Relaxed structures from a DFT study of interstitial Cu at the 90° Shockley partial in Si (Fd-3m)

They can include metastable forms and reference structures, such as a clean host or a free molecule. Learned potentials proposed many of the starting structures, and made any amorphous part.

The defect in the dipole's cell (CuSi576, net moment 1 μB), relaxed in r2SCAN:
577
Lattice="18.8602 -18.9094 0.0129 21.0645 18.9094 -0.0214 0 0 15.3992" pbc="T T T"
Si 19.644 -16.152 0.018
Si 21.832 -15.351 0.019
Si 15.075 -12.993 0.014
Si 21.74 -12.994 0.013
Si 17.296 -12.202 0.016
Si 23.924 -12.166 0.011
Si 10.552 -9.862 0.015
Si 17.264 -9.837 0.012
Si 23.897 -9.825 0.007
Si 19.489 -9.054 0.01
Si 19.519 -6.694 0.01
Si 8.262 -5.884 0.009
Si 15.072 -5.897 0.004
Si 21.746 -5.905 0.007
Si 28.331 -5.944 0.019
Si 28.367 -3.603 0.022
Si 15.171 -3.532 0.003
Si 21.853 -3.546 0.008
Si 3.682 -2.76 0.019
Si 17.444 -2.758 0.004
Si 24.087 -2.754 0
Si 17.745 -0.409 0.012
Si 1.086 0.395 0.029
Si 19.983 0.396 -0.006
Si 20.267 2.745 0.005
Si 34.015 2.724 0.012
Si 7.344 2.788 0.001
Si 13.75 2.892 0.016
Si 29.336 3.436 0.04
Si 22.516 3.542 0.004
Si 15.959 3.602 0.006
Si 36.229 3.552 0.005
Si 29.368 5.832 0.016
Si 16.02 5.938 0.008
Si 22.623 5.9 0.003
Si 31.612 6.648 -0.004
Si 18.23 6.708 0.002
Si 24.867 6.677 0.005
Si 24.897 9.043 0.001
Si 11.644 9.059 -0.011
Si 18.251 9.055 0.004
Si 13.849 9.824 0.024
Si 20.459 9.846 -0.003
Si 27.132 9.827 0.012
Si 20.425 12.201 -0.006
Si 27.106 12.203 0
Si 16.017 12.942 -0.011
Si 22.633 12.992 -0.006
Si 22.539 15.351 -0.009
Si 18.099 16.134 -0.01
Si 30.576 -2.874 0.139
Si 3.352 -0.4 0.08
Si 7.634 0.425 0.071
Si 13.823 12.157 0.055
Si 13.354 0.61 0.262
Si 31.096 -0.623 0.57
Si 11.14 0.614 1.254
Si 33.291 -0.614 1.642
Si 11.723 -3.426 1.804
Si 10.583 2.865 1.759
Si 16.327 -16.145 1.943
Si 18.529 -15.346 1.944
Si 18.425 -12.99 1.938
Si 25.026 -12.963 1.922
Si 13.903 -12.249 1.938
Si 20.632 -12.201 1.936
Si 13.897 -9.859 1.929
Si 20.597 -9.846 1.932
Si 27.186 -9.824 1.906
Si 16.136 -9.062 1.938
Si 29.404 -9.1 1.925
Si 9.433 -9.04 1.941
Si 22.805 -9.047 1.933
Si 29.395 -6.781 1.931
Si 16.169 -6.687 1.94
Si 22.831 -6.698 1.931
Si 9.438 -6.637 1.929
Si 18.415 -5.909 1.936
Si 25.045 -5.917 1.924
Si 11.689 -5.824 1.868
Si 25.134 -3.566 1.926
Si 4.836 -3.537 1.948
Si 18.52 -3.546 1.939
Si 33.735 -2.896 1.927
Si 20.769 -2.754 1.929
Si 14.06 -2.703 1.907
Si 21.051 -0.404 1.912
Si 27.629 -0.447 1.897
Si 23.321 0.389 1.861
Si 37.716 0.405 1.911
Si 23.628 2.737 1.916
Si 4.079 2.758 1.934
Si 16.974 2.753 1.935
Si 32.738 3.4 1.928
Si 19.2 3.544 1.932
Si 25.92 3.49 1.912
Si 6.23 3.604 1.905
Si 12.717 3.727 1.921
Si 32.728 5.813 1.919
Si 19.303 5.899 1.927
Si 25.994 5.866 1.918
Si 12.739 6.035 1.93
Si 14.954 6.736 1.933
Si 21.527 6.695 1.926
Si 8.344 6.763 1.861
Si 28.271 9.028 1.935
Si 14.956 9.064 1.943
Si 21.559 9.055 1.925
Si 17.155 9.846 1.928
Si 23.784 9.844 1.924
Si 17.118 12.189 1.924
Si 23.758 12.209 1.922
Si 19.312 12.983 1.919
Si 25.982 13.007 1.925
Si 19.216 15.332 1.908
Si 21.399 16.14 1.915
Si 21.086 18.499 1.925
Si 31.587 -6.013 2.017
Si 27.351 -2.799 1.953
Si 7.06 -2.708 1.956
Si 14.535 -0.376 2.008
Si 4.482 0.411 2.001
Si 16.753 0.399 1.959
Si 30.402 2.655 2.023
Si 28.255 6.628 1.955
Si 31.56 -3.687 2.08
Si 6.796 -0.341 2.106
Si 29.852 0.348 2.295
Si 11.239 -0.344 3.462
Cu 31.961 -0.022 3.588
Si 34.332 0.373 3.684
Si 9.473 3.68 3.694
Si 26.089 -9.075 3.838
Si 12.779 -9.03 3.845
Si 26.087 -6.748 3.849
Si 12.795 -6.631 3.823
Si 21.847 -3.554 3.85
Si 24.072 -2.762 3.846
Si 10.662 -2.65 3.752
Si 24.297 -0.408 3.82
Si 36.626 -0.441 3.798
Si 1.106 0.403 3.848
Si 26.512 0.377 3.767
Si 33.992 2.725 3.829
Si 13.691 2.78 3.826
Si 22.53 3.538 3.842
Si 36.223 3.539 3.839
Si 22.634 5.902 3.845
Si 9.453 6.005 3.763
Si 24.88 6.682 3.84
Si 18.24 9.037 3.849
Si 24.914 9.058 3.843
Si 20.416 12.191 3.847
Si 27.149 12.25 3.845
Si 22.623 12.982 3.845
Si 22.521 15.339 3.84
Si 18.119 16.124 3.838
Si 19.651 -16.148 3.87
Si 21.837 -15.345 3.87
Si 15.07 -13.005 3.858
Si 21.736 -12.995 3.862
Si 17.294 -12.213 3.861
Si 23.929 -12.198 3.857
Si 10.551 -9.868 3.861
Si 23.889 -9.856 3.855
Si 17.264 -9.849 3.858
Si 19.489 -9.063 3.857
Si 19.521 -6.704 3.855
Si 28.303 -6.05 3.855
Si 15.056 -5.871 3.862
Si 21.744 -5.908 3.854
Si 8.325 -5.804 3.862
Si 28.316 -3.744 3.861
Si 34.817 -3.611 3.872
Si 15.131 -3.494 3.868
Si 8.314 -3.39 3.853
Si 3.657 -2.769 3.864
Si 17.423 -2.745 3.864
Si 3.338 -0.408 3.871
Si 17.729 -0.396 3.919
Si 13.436 0.423 3.899
Si 19.999 0.394 3.869
Si 20.279 2.745 3.853
Si 26.994 2.702 3.871
Si 7.299 2.89 3.856
Si 15.908 3.551 3.856
Si 29.363 5.82 3.909
Si 15.998 5.903 3.857
Si 31.612 6.639 3.852
Si 18.213 6.686 3.851
Si 11.646 6.77 3.851
Si 11.64 9.09 3.857
Si 13.858 9.814 3.875
Si 20.449 9.836 3.85
Si 27.153 9.858 3.852
Si 13.84 12.138 3.905
Si 16.019 12.954 3.858
Si 30.454 -2.889 4.028
Si 29.326 3.42 3.967
Si 7.708 0.6 4.123
Si 29.845 -0.653 4.571
Si 9.912 0.605 5.123
Si 27.624 -0.618 5.546
Si 10.45 2.849 5.627
Si 11.713 -3.435 5.738
Si 33.434 -0.435 5.714
Si 37.718 0.399 5.719
Si 8.36 6.745 5.713
Si 16.308 -16.154 5.788
Si 18.515 -15.358 5.795
Si 18.416 -12.999 5.79
Si 25.026 -12.947 5.795
Si 13.942 -12.206 5.783
Si 20.625 -12.211 5.789
Si 20.587 -9.856 5.785
Si 13.916 -9.831 5.769
Si 27.195 -9.832 5.759
Si 22.794 -9.065 5.779
Si 29.401 -9.069 5.794
Si 9.431 -9.046 5.787
Si 16.151 -9.05 5.78
Si 16.181 -6.684 5.777
Si 22.812 -6.72 5.78
Si 29.397 -6.747 5.802
Si 9.437 -6.646 5.784
Si 25.021 -5.951 5.775
Si 31.603 -6.007 5.841
Si 18.424 -5.909 5.779
Si 11.683 -5.832 5.762
Si 4.821 -3.554 5.78
Si 18.532 -3.551 5.777
Si 25.078 -3.617 5.777
Si 27.288 -2.908 5.769
Si 20.78 -2.755 5.776
Si 33.708 -2.801 5.778
Si 7.03 -2.711 5.77
Si 14.021 -2.697 5.817
Si 21.065 -0.407 5.786
Si 4.322 0.405 5.823
Si 16.595 0.405 5.843
Si 23.301 0.403 5.766
Si 16.961 2.747 5.782
Si 4.083 2.77 5.783
Si 23.605 2.75 5.777
Si 19.196 3.537 5.774
Si 25.877 3.527 5.775
Si 32.857 3.513 5.786
Si 6.24 3.627 5.8
Si 12.664 3.58 5.753
Si 12.707 5.926 5.761
Si 19.301 5.896 5.775
Si 25.978 5.892 5.776
Si 32.785 5.887 5.774
Si 14.92 6.692 5.782
Si 21.528 6.686 5.771
Si 28.233 6.663 5.804
Si 14.939 9.033 5.797
Si 21.559 9.046 5.772
Si 28.262 9.048 5.783
Si 17.146 9.814 5.774
Si 23.784 9.832 5.77
Si 17.122 12.157 5.77
Si 23.753 12.196 5.767
Si 19.309 12.981 5.772
Si 25.974 12.991 5.768
Si 19.221 15.336 5.771
Si 21.407 16.144 5.767
Si 21.118 18.508 5.752
Si 31.581 -3.684 5.896
Si 6.531 -0.376 5.883
Si 14.272 -0.336 5.945
Si 30.633 2.68 5.877
Si 31.217 0.372 6.175
Si 9.818 -0.375 7.309
Si 10.412 -2.683 7.595
Si 24.435 -0.41 7.641
Si 26.745 0.34 7.559
Si 34.519 0.386 7.611
Si 9.469 3.672 7.587
Si 9.445 5.995 7.64
Si 19.648 -16.151 7.72
Si 21.835 -15.35 7.72
Si 15.075 -12.994 7.714
Si 21.742 -12.993 7.713
Si 17.296 -12.203 7.716
Si 23.926 -12.164 7.712
Si 10.551 -9.863 7.714
Si 17.263 -9.838 7.711
Si 23.899 -9.823 7.707
Si 12.786 -9.052 7.696
Si 19.488 -9.055 7.71
Si 26.107 -9.042 7.684
Si 12.816 -6.667 7.673
Si 19.518 -6.695 7.71
Si 26.125 -6.702 7.699
Si 8.262 -5.884 7.708
Si 15.072 -5.898 7.703
Si 21.745 -5.905 7.706
Si 28.338 -5.935 7.721
Si 28.38 -3.59 7.73
Si 34.81 -3.636 7.684
Si 8.188 -3.511 7.697
Si 15.171 -3.532 7.702
Si 21.849 -3.546 7.706
Si 3.683 -2.76 7.72
Si 17.444 -2.758 7.702
Si 24.082 -2.755 7.699
Si 17.744 -0.409 7.711
Si 36.726 -0.412 7.663
Si 1.095 0.397 7.736
Si 19.982 0.396 7.692
Si 20.266 2.745 7.703
Si 27.021 2.697 7.665
Si 34.018 2.718 7.713
Si 7.344 2.788 7.701
Si 13.75 2.892 7.715
Si 29.331 3.432 7.739
Si 22.515 3.542 7.702
Si 15.96 3.602 7.705
Si 36.231 3.551 7.704
Si 29.365 5.83 7.716
Si 16.02 5.938 7.707
Si 22.622 5.9 7.701
Si 31.61 6.646 7.698
Si 11.65 6.736 7.681
Si 18.231 6.708 7.701
Si 24.866 6.677 7.703
Si 24.896 9.044 7.701
Si 11.645 9.058 7.689
Si 18.251 9.055 7.703
Si 13.851 9.82 7.723
Si 20.46 9.845 7.698
Si 27.131 9.827 7.71
Si 20.425 12.2 7.697
Si 27.106 12.203 7.699
Si 16.021 12.938 7.687
Si 22.634 12.992 7.694
Si 22.54 15.35 7.693
Si 18.105 16.132 7.689
Si 3.357 -0.4 7.784
Si 7.633 0.425 7.772
Si 13.828 12.153 7.755
Si 30.595 -2.862 7.852
Si 13.355 0.61 7.961
Si 31.139 -0.622 8.361
Si 11.141 0.614 8.953
Si 33.338 -0.609 9.361
Si 11.723 -3.425 9.504
Si 10.584 2.865 9.459
Si 16.328 -16.146 9.642
Si 18.529 -15.346 9.644
Si 18.426 -12.989 9.638
Si 25.027 -12.962 9.622
Si 13.899 -12.255 9.637
Si 20.633 -12.2 9.636
Si 13.894 -9.862 9.628
Si 20.598 -9.844 9.632
Si 27.188 -9.823 9.605
Si 16.134 -9.064 9.638
Si 29.406 -9.1 9.624
Si 9.433 -9.04 9.64
Si 22.806 -9.045 9.633
Si 29.399 -6.78 9.63
Si 16.167 -6.688 9.639
Si 22.832 -6.695 9.63
Si 9.438 -6.636 9.629
Si 18.413 -5.91 9.636
Si 25.047 -5.912 9.624
Si 11.689 -5.824 9.568
Si 25.135 -3.56 9.625
Si 4.836 -3.537 9.649
Si 18.518 -3.547 9.638
Si 33.748 -2.899 9.625
Si 20.767 -2.755 9.628
Si 14.06 -2.703 9.607
Si 21.044 -0.404 9.614
Si 27.601 -0.431 9.584
Si 23.311 0.391 9.566
Si 37.712 0.403 9.615
Si 23.623 2.739 9.617
Si 4.081 2.758 9.635
Si 16.973 2.753 9.635
Si 32.731 3.389 9.629
Si 19.2 3.544 9.632
Si 25.914 3.492 9.615
Si 6.232 3.605 9.605
Si 12.718 3.727 9.62
Si 32.722 5.804 9.618
Si 19.302 5.899 9.628
Si 25.991 5.868 9.619
Si 12.739 6.034 9.629
Si 14.955 6.735 9.633
Si 21.527 6.694 9.627
Si 8.345 6.764 9.561
Si 28.27 9.029 9.634
Si 14.957 9.063 9.643
Si 21.559 9.054 9.626
Si 17.155 9.846 9.628
Si 23.784 9.843 9.624
Si 17.118 12.19 9.626
Si 23.758 12.208 9.623
Si 19.311 12.986 9.621
Si 25.982 13.006 9.625
Si 19.213 15.337 9.615
Si 21.398 16.141 9.615
Si 21.084 18.5 9.626
Si 31.593 -6.017 9.717
Si 27.351 -2.789 9.655
Si 7.06 -2.708 9.656
Si 14.536 -0.375 9.708
Si 4.484 0.411 9.704
Si 16.754 0.399 9.659
Si 30.383 2.646 9.722
Si 28.252 6.63 9.655
Si 31.575 -3.693 9.784
Si 6.797 -0.342 9.808
Si 29.797 0.34 9.999
Si 11.239 -0.344 11.161
Si 34.259 0.34 11.375
Si 9.474 3.68 11.394
Si 26.089 -9.073 11.537
Si 12.778 -9.031 11.545
Si 26.09 -6.746 11.548
Si 12.795 -6.632 11.523
Si 21.846 -3.554 11.549
Si 24.07 -2.761 11.545
Si 10.662 -2.65 11.452
Si 24.294 -0.407 11.523
Si 36.568 -0.417 11.484
Si 1.1 0.402 11.549
Si 26.511 0.37 11.479
Si 33.988 2.706 11.525
Si 13.691 2.78 11.526
Si 22.529 3.537 11.544
Si 36.212 3.533 11.535
Si 22.633 5.901 11.546
Si 9.454 6.005 11.463
Si 24.88 6.681 11.543
Si 18.24 9.037 11.55
Si 24.914 9.057 11.544
Si 20.414 12.193 11.548
Si 27.149 12.25 11.545
Si 22.622 12.983 11.545
Si 22.519 15.34 11.541
Si 18.107 16.145 11.537
Si 19.65 -16.148 11.569
Si 21.836 -15.345 11.57
Si 15.067 -13.011 11.557
Si 21.737 -12.995 11.561
Si 17.29 -12.215 11.56
Si 23.929 -12.197 11.556
Si 10.55 -9.869 11.56
Si 17.263 -9.85 11.558
Si 23.89 -9.855 11.554
Si 19.488 -9.063 11.556
Si 19.52 -6.704 11.555
Si 28.305 -6.045 11.551
Si 15.056 -5.871 11.562
Si 21.743 -5.908 11.554
Si 8.325 -5.804 11.562
Si 28.326 -3.738 11.558
Si 34.815 -3.611 11.579
Si 15.13 -3.494 11.568
Si 8.314 -3.39 11.553
Si 3.656 -2.769 11.564
Si 17.423 -2.745 11.565
Si 3.335 -0.408 11.572
Si 17.728 -0.395 11.621
Si 13.437 0.423 11.6
Si 19.999 0.394 11.575
Si 20.278 2.745 11.554
Si 26.987 2.698 11.573
Si 7.301 2.89 11.556
Si 15.908 3.551 11.556
Si 29.358 5.824 11.609
Si 15.998 5.904 11.558
Si 31.609 6.637 11.551
Si 18.213 6.687 11.551
Si 11.646 6.769 11.55
Si 11.64 9.089 11.556
Si 13.858 9.812 11.575
Si 20.448 9.837 11.551
Si 27.153 9.858 11.552
Si 13.842 12.134 11.606
Si 16.018 12.955 11.56
Si 30.461 -2.876 11.714
Si 29.321 3.426 11.668
Si 7.71 0.6 11.823
Si 29.897 -0.624 12.195
Si 9.913 0.605 12.824
Si 27.698 -0.617 13.22
Si 10.451 2.849 13.327
Si 11.713 -3.436 13.437
Si 33.412 -0.426 13.409
Si 37.688 0.394 13.411
Si 8.359 6.744 13.412
Si 21.097 18.507 13.447
Si 16.301 -16.155 13.486
Si 18.51 -15.358 13.492
Si 18.415 -12.999 13.489
Si 25.025 -12.948 13.495
Si 13.942 -12.206 13.482
Si 20.624 -12.211 13.487
Si 20.587 -9.855 13.485
Si 13.916 -9.831 13.469
Si 27.194 -9.833 13.458
Si 22.795 -9.063 13.478
Si 29.4 -9.07 13.492
Si 9.432 -9.047 13.487
Si 16.152 -9.049 13.48
Si 16.182 -6.683 13.476
Si 22.815 -6.717 13.48
Si 29.394 -6.748 13.498
Si 9.437 -6.646 13.484
Si 31.6 -6.007 13.537
Si 18.426 -5.908 13.479
Si 25.025 -5.946 13.473
Si 11.683 -5.833 13.461
Si 4.821 -3.554 13.479
Si 25.084 -3.61 13.474
Si 18.533 -3.55 13.478
Si 27.292 -2.899 13.461
Si 20.783 -2.754 13.478
Si 33.698 -2.791 13.48
Si 7.03 -2.711 13.469
Si 14.021 -2.697 13.517
Si 21.071 -0.406 13.491
Si 4.322 0.405 13.521
Si 16.594 0.405 13.544
Si 23.312 0.4 13.476
Si 16.961 2.747 13.483
Si 4.083 2.769 13.482
Si 23.607 2.75 13.479
Si 19.196 3.537 13.475
Si 25.879 3.524 13.48
Si 32.855 3.512 13.479
Si 6.24 3.627 13.499
Si 12.664 3.581 13.453
Si 12.707 5.926 13.461
Si 19.3 5.896 13.475
Si 25.978 5.891 13.478
Si 32.785 5.885 13.471
Si 14.92 6.693 13.483
Si 21.528 6.686 13.472
Si 28.232 6.665 13.505
Si 14.939 9.033 13.498
Si 21.559 9.046 13.472
Si 28.261 9.049 13.484
Si 17.146 9.816 13.476
Si 23.784 9.832 13.471
Si 17.119 12.159 13.472
Si 23.753 12.197 13.467
Si 19.305 12.987 13.471
Si 25.974 12.991 13.468
Si 19.213 15.345 13.466
Si 21.402 16.145 13.467
Si 31.575 -3.685 13.586
Si 6.53 -0.376 13.582
Si 14.271 -0.336 13.646
Si 30.631 2.685 13.574
Si 31.22 0.375 13.814
Si 9.818 -0.375 15.009
Si 26.794 0.327 15.244
Si 10.412 -2.683 15.295
Si 24.466 -0.413 15.344
Si 34.5 0.392 15.308
Si 9.469 3.673 15.286
Si 9.445 5.995 15.34
Si 12.788 -9.051 15.396
Si 26.104 -9.046 15.383
Si 12.817 -6.667 15.373
Si 26.12 -6.708 15.397
Si 34.802 -3.63 15.381
Si 8.188 -3.511 15.397
Si 36.708 -0.411 15.371
Si 27.032 2.688 15.365
Si 11.649 6.737 15.381
